Relaxed point defects in K2P (R-3m)

Each is one defect in a periodic cell, named by the atoms that it adds and removes. Nearby atoms may have rearranged, and its site needn't be the most stable one. Unless it was free, the lattice is the bulk crystal's, which may come from another functional.

One K vacancy (K31P16, charge -1), relaxed in r2SCAN+rVV10:
47
Lattice="-5.468 -9.4708 0 -10.936 0 0 -5.468 -3.1569 -14.0634" pbc="T T T"
K -19.19 -11.083 -13.279
K -13.606 -11.086 -13.28
K -10.925 -6.315 -13.29
K -16.401 -6.248 -13.28
P -16.407 -9.476 -11.718
P -10.942 -9.486 -11.724
P -13.689 -4.734 -11.723
P -8.196 -4.734 -11.722
K -8.184 -7.913 -11.057
K -10.945 -3.137 -11.057
K -13.697 -7.908 -11.049
K -5.473 -3.158 -10.62
K -10.919 -6.31 -10.172
K -19.146 -11.058 -9.945
K -13.638 -11.057 -9.946
K -16.39 -6.283 -9.945
P -16.392 -9.467 -9.412
P -10.923 -9.383 -9.446
P -13.581 -4.774 -9.443
P -8.259 -4.773 -9.441
K -13.491 -7.79 -7.737
K -8.391 -7.784 -7.741
K -10.931 -3.37 -7.741
K -10.911 -10.051 -6.478
K -7.693 -4.457 -6.477
K -14.152 -4.435 -6.474
K -16.401 -9.474 -6.326
P -13.715 -7.917 -4.664
P -8.177 -7.92 -4.67
P -10.95 -3.121 -4.669
P -5.476 -3.163 -4.53
K -10.949 -6.322 -4.299
K -5.478 -6.34 -3.957
K -8.23 -1.574 -3.96
K -2.725 -1.572 -3.944
K -10.931 -9.437 -3.087
K -13.637 -4.748 -3.088
K -8.221 -4.746 -3.094
K -16.391 -9.465 -3.021
P -13.669 -7.891 -2.362
P -8.186 -7.893 -2.367
P -10.93 -3.143 -2.365
P -5.461 -3.155 -2.254
K -10.94 -6.312 -0.803
K -5.477 -6.285 -0.739
K -8.186 -1.595 -0.738
K -2.759 -1.588 -0.737

One P vacancy (K32P15, charge +1), relaxed in r2SCAN+rVV10:
47
Lattice="-5.468 -9.4708 0 -10.936 0 0 -5.468 -3.1569 -14.0634" pbc="T T T"
K -19.173 -11.079 -13.301
K -13.647 -11.073 -13.313
K -16.412 -6.288 -13.306
K -10.933 -6.322 -13.339
P -16.414 -9.481 -11.662
P -10.947 -9.497 -11.691
P -8.214 -4.751 -11.701
P -13.69 -4.74 -11.691
K -13.67 -7.892 -11.083
K -8.225 -7.899 -11.076
K -10.947 -3.179 -11.083
K -5.493 -3.178 -11.099
K -19.121 -11.049 -10.055
K -13.656 -11.039 -10.059
K -16.387 -6.311 -10.056
K -10.915 -6.3 -10.038
P -16.392 -9.466 -9.37
P -10.923 -9.457 -9.401
P -13.654 -4.733 -9.392
P -8.184 -4.724 -9.4
K -13.79 -7.956 -7.826
K -8.079 -7.964 -7.822
K -5.454 -3.156 -7.817
K -10.935 -3.018 -7.825
K -10.937 -9.071 -6.331
K -13.315 -4.935 -6.333
K -8.511 -4.915 -6.333
K -16.389 -9.472 -6.215
P -13.656 -7.884 -4.654
P -8.198 -7.896 -4.656
P -10.936 -3.163 -4.654
K -5.467 -6.264 -4.104
K -8.162 -1.602 -4.091
K -2.782 -1.607 -4.098
K -10.931 -6.315 -3.87
K -16.399 -9.468 -2.963
K -10.941 -9.413 -2.826
K -13.614 -4.77 -2.844
K -8.248 -4.761 -2.822
P -5.459 -3.156 -2.608
P -8.182 -7.903 -2.36
P -10.935 -3.134 -2.356
P -13.682 -7.899 -2.346
K -5.471 -6.298 -0.776
K -8.194 -1.602 -0.758
K -2.763 -1.602 -0.777
K -10.959 -6.322 -0.653

One interstitial K atom (K33P16, charge +1), relaxed in r2SCAN+rVV10:
49
Lattice="-5.468 -9.4708 0 -10.936 0 0 -5.468 -3.1569 -14.0634" pbc="T T T"
K -16.416 -6.268 -13.375
K -19.163 -11.027 -13.317
K -13.657 -11.042 -13.316
K -10.933 -6.291 -13.305
P -16.42 -9.429 -11.651
P -10.951 -9.438 -11.662
P -13.7 -4.708 -11.665
P -8.207 -4.71 -11.664
K -13.677 -7.863 -11.06
K -10.954 -3.13 -11.118
K -8.227 -7.866 -11.047
K -5.484 -3.113 -11.029
K -16.405 -6.276 -10.299
K -19.114 -11.019 -10.031
K -13.69 -11.014 -10.038
K -10.937 -6.257 -10.016
P -10.934 -9.433 -9.369
P -16.407 -9.361 -9.336
P -13.729 -4.73 -9.35
P -8.145 -4.728 -9.348
K -13.512 -7.991 -7.817
K -8.371 -7.961 -7.809
K -10.939 -3.106 -7.848
K -5.489 -2.913 -7.801
K -5.446 -6.263 -6.971
K -16.406 -9.649 -6.223
K -10.926 -9.427 -6.19
K -13.461 -4.626 -6.25
K -8.396 -4.622 -6.24
P -13.754 -7.832 -4.702
P -8.153 -7.841 -4.694
P -5.478 -3.226 -4.698
P -10.94 -3.146 -4.664
K -10.953 -6.33 -3.992
K -2.766 -1.557 -4.03
K -8.194 -1.546 -4.029
K -5.488 -6.301 -3.703
K -16.407 -9.465 -2.984
K -13.662 -4.715 -3.013
K -8.221 -4.706 -3.004
K -10.936 -9.458 -2.915
P -13.683 -7.867 -2.385
P -8.195 -7.866 -2.379
P -5.468 -3.158 -2.381
P -10.943 -3.137 -2.37
K -10.953 -6.27 -0.716
K -8.223 -1.58 -0.736
K -2.745 -1.585 -0.74
K -5.488 -6.278 -0.643

One interstitial P atom (K32P17, charge +1), loosely relaxed in r2SCAN+rVV10:
49
Lattice="-5.468 -9.4708 0 -10.936 0 0 -5.468 -3.1569 -14.0634" pbc="T T T"
K -19.088 -11.127 -13.341
K -13.793 -10.962 -13.274
K -16.303 -6.347 -13.35
K -10.933 -6.323 -12.814
P -13.677 -4.743 -11.838
P -16.438 -9.463 -11.689
P -10.976 -9.465 -11.606
P -8.226 -4.728 -11.607
K -5.454 -3.171 -11.411
K -8.221 -7.9 -11.057
K -13.711 -7.863 -11.034
K -10.983 -3.154 -11.049
K -19.172 -10.996 -10.04
K -13.689 -11.025 -10.027
K -16.459 -6.304 -10.049
K -10.956 -6.295 -9.741
P -13.706 -4.706 -9.548
P -16.438 -9.446 -9.385
P -10.965 -9.436 -9.33
P -8.239 -4.71 -9.342
K -5.5 -3.134 -8.308
K -13.77 -7.937 -7.785
K -10.982 -3.039 -7.791
K -8.263 -7.867 -7.746
K -13.632 -4.773 -6.468
K -16.612 -9.345 -6.264
K -10.931 -9.507 -6.229
K -8.189 -4.726 -6.249
P -5.355 -3.26 -5.333
P -13.734 -7.805 -4.69
P -11.064 -3.144 -4.695
K -8.455 -1.446 -4.677
P -8.217 -7.888 -4.586
K -10.969 -6.302 -4.146
K -5.485 -6.236 -3.968
K -2.847 -1.599 -3.977
P -6.079 -2.809 -3.42
K -13.59 -4.761 -3.143
K -16.409 -9.467 -2.947
K -10.948 -9.278 -2.793
K -8.351 -4.843 -2.817
P -13.711 -7.843 -2.405
P -10.956 -3.147 -2.414
P -8.187 -7.904 -2.287
P -5.041 -3.346 -1.699
K -8.025 -1.689 -0.968
K -11.097 -6.237 -0.748
K -5.425 -6.394 -0.621
K -2.601 -1.546 -0.621

One interstitial P atom (K32P17, charge -1), relaxed in r2SCAN+rVV10:
49
Lattice="-5.468 -9.4708 0 -10.936 0 0 -5.468 -3.1569 -14.0634" pbc="T T T"
K -19.116 -11.006 -13.316
K -13.702 -10.995 -13.327
K -16.375 -6.457 -13.289
K -10.937 -6.279 -13.076
P -10.947 -9.422 -11.855
P -16.413 -9.487 -11.691
P -13.675 -4.74 -11.655
P -8.233 -4.745 -11.654
K -5.5 -3.112 -11.549
K -8.228 -7.914 -11.053
K -13.658 -7.911 -11.036
K -10.951 -3.141 -10.978
K -16.4 -6.265 -10.067
K -10.923 -6.279 -9.992
K -19.118 -11.061 -9.928
K -13.684 -11.056 -9.936
P -10.932 -9.404 -9.576
P -16.402 -9.438 -9.383
P -8.211 -4.755 -9.351
P -13.638 -4.774 -9.348
K -5.454 -3.054 -8.479
K -13.802 -7.844 -7.744
K -8.093 -7.823 -7.749
K -10.943 -3.433 -7.632
K -10.94 -8.947 -6.52
K -16.427 -9.675 -6.256
K -14.044 -4.551 -6.213
K -7.827 -4.541 -6.216
P -5.443 -2.307 -5.649
P -13.629 -7.919 -4.653
P -8.221 -7.924 -4.658
P -10.938 -3.151 -4.553
K -10.92 -6.272 -4.082
P -5.486 -3.785 -4.078
K -8.071 -1.636 -4.082
K -5.456 -6.78 -3.968
K -2.853 -1.638 -4.048
K -10.922 -9.489 -3.156
K -16.38 -9.671 -2.887
K -13.641 -4.804 -2.851
K -8.208 -4.796 -2.792
P -13.656 -7.96 -2.353
P -8.187 -7.963 -2.357
P -10.924 -3.252 -2.261
P -5.45 -3.057 -1.984
K -10.96 -6.458 -0.79
K -5.458 -6.201 -0.834
K -8.156 -1.571 -0.701
K -2.761 -1.591 -0.688

One interstitial P atom (K32P17, charge -3), loosely relaxed in r2SCAN+rVV10:
49
Lattice="-5.468 -9.4708 0 -10.936 0 0 -5.468 -3.1569 -14.0634" pbc="T T T"
K -13.633 -11.068 -13.272
K -16.389 -6.289 -13.259
K -10.93 -6.313 -13.335
K -19.149 -11.059 -13.23
P -8.143 -4.712 -11.863
P -10.937 -9.534 -11.839
P -13.716 -4.712 -11.816
P -16.4 -9.471 -11.664
K -5.464 -3.156 -11.132
K -13.604 -7.869 -11.012
K -8.264 -7.856 -11.027
K -10.923 -3.234 -11.022
K -19.071 -11.027 -9.994
K -13.678 -11.021 -10.039
K -16.371 -6.351 -10.033
K -10.916 -6.321 -9.935
P -10.905 -9.568 -9.561
P -8.088 -4.682 -9.581
P -13.725 -4.682 -9.538
P -16.372 -9.464 -9.357
K -5.463 -3.166 -7.817
K -13.542 -7.829 -7.676
K -8.331 -7.811 -7.703
K -10.924 -3.318 -7.688
P -10.933 -6.315 -7.034
K -10.938 -9.315 -6.38
K -13.529 -4.822 -6.365
K -8.32 -4.803 -6.389
K -16.399 -9.466 -6.25
P -5.489 -3.169 -4.709
P -8.134 -7.953 -4.526
P -13.774 -7.948 -4.486
P -10.959 -3.067 -4.505
K -10.943 -6.314 -4.131
K -2.793 -1.606 -4.072
K -5.492 -6.28 -4.031
K -8.185 -1.611 -4.027
K -8.261 -4.762 -3.052
K -10.943 -9.4 -3.045
K -13.599 -4.778 -3.041
K -16.4 -9.476 -2.935
P -5.463 -3.163 -2.402
P -13.722 -7.92 -2.204
P -8.149 -7.92 -2.248
P -10.931 -3.099 -2.226
K -5.477 -6.342 -0.806
K -8.234 -1.562 -0.793
K -2.719 -1.574 -0.836
K -10.937 -6.319 -0.729

One interstitial P atom (K32P17, charge -2, atomic moments summing to 0.5 μB), relaxed in r2SCAN+rVV10:
49
Lattice="-5.468 -9.4708 0 -10.936 0 0 -5.468 -3.1569 -14.0634" pbc="T T T"
K -13.627 -11.059 -13.27
K -19.118 -11.038 -13.254
K -16.386 -6.291 -13.287
K -10.938 -6.321 -13.339
P -10.912 -9.493 -11.783
P -13.682 -4.701 -11.806
P -8.152 -4.709 -11.832
P -16.371 -9.443 -11.663
K -10.91 -3.167 -11.06
K -5.449 -3.148 -11.131
K -13.586 -7.84 -10.999
K -8.213 -7.849 -11.033
K -19.086 -11.006 -10.013
K -13.642 -10.975 -10.039
K -16.339 -6.333 -10.048
K -10.831 -6.227 -9.984
P -8.048 -4.643 -9.552
P -10.888 -9.463 -9.499
P -13.665 -4.683 -9.525
P -16.365 -9.454 -9.356
K -5.462 -3.146 -7.822
K -8.274 -7.861 -7.704
K -13.578 -7.843 -7.658
K -10.937 -3.246 -7.739
P -10.931 -6.318 -7.033
K -13.589 -4.774 -6.363
K -8.285 -4.79 -6.407
K -10.924 -9.388 -6.326
K -16.401 -9.486 -6.245
P -5.498 -3.179 -4.71
P -10.978 -3.169 -4.568
P -13.817 -7.989 -4.514
P -8.199 -7.949 -4.541
K -11.035 -6.404 -4.082
K -2.779 -1.626 -4.051
K -5.526 -6.299 -4.016
K -8.221 -1.658 -4.028
K -8.278 -4.791 -3.066
K -10.955 -9.465 -3.005
K -13.653 -4.781 -3.033
K -16.414 -9.486 -2.936
P -5.493 -3.188 -2.402
P -8.182 -7.932 -2.261
P -10.952 -3.141 -2.284
P -13.712 -7.923 -2.234
K -5.479 -6.342 -0.779
K -8.237 -1.573 -0.795
K -2.745 -1.594 -0.812
K -10.925 -6.312 -0.726

K in place of one P atom (K33P15, charge +2), relaxed in r2SCAN+rVV10:
48
Lattice="-5.468 -9.4708 0 -10.936 0 0 -5.468 -3.1569 -14.0634" pbc="T T T"
K -19.084 -11.039 -13.288
K -13.772 -11.024 -13.297
K -16.433 -6.424 -13.293
K -10.953 -6.342 -13.201
K -5.552 -3.219 -11.773
P -8.269 -4.786 -11.714
P -13.693 -4.736 -11.654
P -16.402 -9.48 -11.64
P -10.939 -9.514 -11.65
K -13.652 -7.89 -11.035
K -8.215 -7.907 -11.036
K -10.948 -3.176 -11.047
K -19.104 -11.04 -10.059
K -13.645 -11.026 -10.04
K -16.363 -6.312 -10.04
K -10.861 -6.276 -10.016
P -16.386 -9.462 -9.355
P -10.91 -9.373 -9.393
P -13.568 -4.769 -9.386
P -8.168 -4.719 -9.432
K -5.368 -3.114 -8.617
K -13.848 -7.983 -7.792
K -7.996 -8.013 -7.789
K -10.937 -2.933 -7.799
K -10.929 -8.831 -6.383
K -13.133 -5.032 -6.378
K -8.679 -5.013 -6.418
K -16.376 -9.469 -6.136
K -5.545 -3.162 -5.458
P -13.644 -7.878 -4.599
P -8.212 -7.878 -4.603
P -10.924 -3.182 -4.604
K -5.465 -6.481 -3.893
K -8.356 -1.483 -3.865
K -2.606 -1.503 -3.931
K -10.936 -6.313 -3.785
K -10.942 -9.41 -2.813
K -13.619 -4.768 -2.835
K -8.263 -4.769 -2.808
K -16.418 -9.474 -2.665
P -5.478 -3.16 -2.429
P -13.666 -7.886 -2.303
P -8.211 -7.889 -2.311
P -10.938 -3.164 -2.312
K -5.476 -6.194 -0.693
K -8.099 -1.678 -0.675
K -2.885 -1.675 -0.72
K -10.963 -6.327 -0.64

K in place of one P atom (K33P15, charge +1, atomic moments summing to 0.4 μB), relaxed in r2SCAN+rVV10:
48
Lattice="-5.468 -9.4708 0 -10.936 0 0 -5.468 -3.1569 -14.0634" pbc="T T T"
K -19.09 -11.04 -13.277
K -13.76 -11.021 -13.286
K -16.421 -6.417 -13.284
K -10.953 -6.341 -13.173
K -5.539 -3.209 -11.755
P -10.938 -9.492 -11.681
P -8.269 -4.781 -11.739
P -13.677 -4.742 -11.686
P -16.397 -9.474 -11.647
K -13.638 -7.882 -11.037
K -8.217 -7.9 -11.039
K -10.942 -3.177 -11.049
K -19.118 -11.047 -10.047
K -13.633 -11.026 -10.019
K -16.361 -6.303 -10.021
K -10.878 -6.285 -10.018
P -8.175 -4.726 -9.45
P -16.386 -9.464 -9.351
P -10.906 -9.387 -9.4
P -13.579 -4.761 -9.401
K -5.376 -3.117 -8.581
K -13.828 -7.968 -7.787
K -8.009 -8.002 -7.784
K -10.937 -2.949 -7.791
K -10.93 -8.898 -6.393
K -13.187 -5.005 -6.387
K -8.656 -5.006 -6.429
K -16.371 -9.471 -6.152
K -5.547 -3.145 -5.392
P -13.641 -7.883 -4.595
P -8.213 -7.881 -4.601
P -10.924 -3.182 -4.602
K -5.459 -6.458 -3.915
K -8.338 -1.493 -3.885
K -2.621 -1.517 -3.943
K -10.937 -6.315 -3.81
K -10.944 -9.425 -2.826
K -13.633 -4.765 -2.846
K -8.253 -4.766 -2.835
K -16.416 -9.471 -2.686
P -13.667 -7.891 -2.293
P -8.212 -7.892 -2.305
P -10.939 -3.164 -2.306
P -5.478 -3.165 -2.343
K -5.486 -6.183 -0.697
K -8.095 -1.682 -0.686
K -2.892 -1.675 -0.727
K -10.966 -6.33 -0.646

P in place of one K atom (K31P17, charge -2), relaxed in r2SCAN+rVV10:
48
Lattice="-5.468 -9.4708 0 -10.936 0 0 -5.468 -3.1569 -14.0634" pbc="T T T"
K -19.083 -11.023 -13.265
K -13.54 -10.996 -13.259
K -16.282 -6.239 -13.267
K -10.782 -6.243 -13.239
P -10.825 -9.37 -11.769
P -13.523 -4.699 -11.772
P -8.076 -4.667 -11.752
P -16.328 -9.433 -11.748
K -8.069 -7.855 -11.064
K -10.837 -3.071 -11.067
K -13.637 -7.875 -11.013
K -5.29 -3.061 -10.876
K -10.877 -6.283 -10.256
K -13.519 -11.082 -9.894
K -19.059 -11.01 -9.895
K -16.353 -6.172 -9.884
P -10.809 -9.273 -9.499
P -8.369 -4.84 -9.491
P -13.429 -4.732 -9.498
P -16.297 -9.418 -9.445
P -6.821 -3.929 -8.236
K -8.35 -7.733 -7.691
K -13.229 -7.64 -7.69
K -10.849 -3.361 -7.7
K -11.337 -10.68 -6.813
K -14.911 -4.472 -6.81
K -16.31 -9.428 -6.376
K -8.208 -4.744 -5.758
P -13.749 -7.942 -4.668
P -8.185 -7.913 -4.603
P -10.958 -3.125 -4.616
P -5.577 -3.219 -4.355
K -11.007 -6.345 -4.201
K -2.778 -1.598 -4.071
K -5.487 -6.372 -3.958
K -8.267 -1.575 -3.956
K -10.916 -9.464 -3.215
K -13.654 -4.719 -3.218
K -16.417 -9.484 -3.009
K -8.131 -4.706 -2.642
P -13.658 -7.886 -2.37
P -8.19 -7.904 -2.308
P -10.933 -3.152 -2.315
P -5.363 -3.097 -2.12
K -10.966 -6.333 -0.805
K -2.688 -1.554 -0.781
K -5.315 -6.252 -0.738
K -8.068 -1.473 -0.737

P in place of one K atom (K31P17, charge -1, atomic moments summing to 0.5 μB), relaxed in r2SCAN+rVV10:
48
Lattice="-5.468 -9.4708 0 -10.936 0 0 -5.468 -3.1569 -14.0634" pbc="T T T"
K -19.088 -11.029 -13.276
K -13.544 -10.985 -13.28
K -16.275 -6.25 -13.286
K -10.823 -6.265 -13.267
P -10.834 -9.384 -11.761
P -13.539 -4.7 -11.763
P -16.312 -9.424 -11.741
P -8.09 -4.68 -11.699
K -8.074 -7.913 -11.067
K -10.884 -3.046 -11.072
K -13.618 -7.865 -11.034
K -5.266 -3.049 -10.916
K -10.885 -6.289 -10.265
K -19.068 -11.014 -9.866
K -13.503 -10.985 -9.931
K -16.26 -6.209 -9.922
P -10.807 -9.271 -9.49
P -8.313 -4.815 -9.5
P -13.426 -4.729 -9.489
P -16.297 -9.417 -9.434
P -6.82 -3.931 -8.292
K -8.381 -7.793 -7.662
K -13.216 -7.629 -7.678
K -10.93 -3.356 -7.667
K -11.341 -10.642 -6.772
K -14.881 -4.487 -6.775
K -16.31 -9.421 -6.352
K -8.222 -4.752 -5.751
P -13.748 -7.94 -4.671
P -8.18 -7.909 -4.6
P -10.947 -3.126 -4.609
P -5.59 -3.227 -4.377
K -11.006 -6.349 -4.192
K -2.778 -1.6 -4.083
K -5.482 -6.38 -3.928
K -8.271 -1.565 -3.925
K -10.914 -9.458 -3.219
K -13.646 -4.721 -3.22
K -16.417 -9.482 -3.009
K -8.136 -4.706 -2.625
P -13.656 -7.884 -2.377
P -8.189 -7.907 -2.31
P -10.937 -3.147 -2.314
P -5.362 -3.1 -2.15
K -10.974 -6.338 -0.815
K -2.69 -1.553 -0.798
K -5.304 -6.26 -0.741
K -8.07 -1.463 -0.741
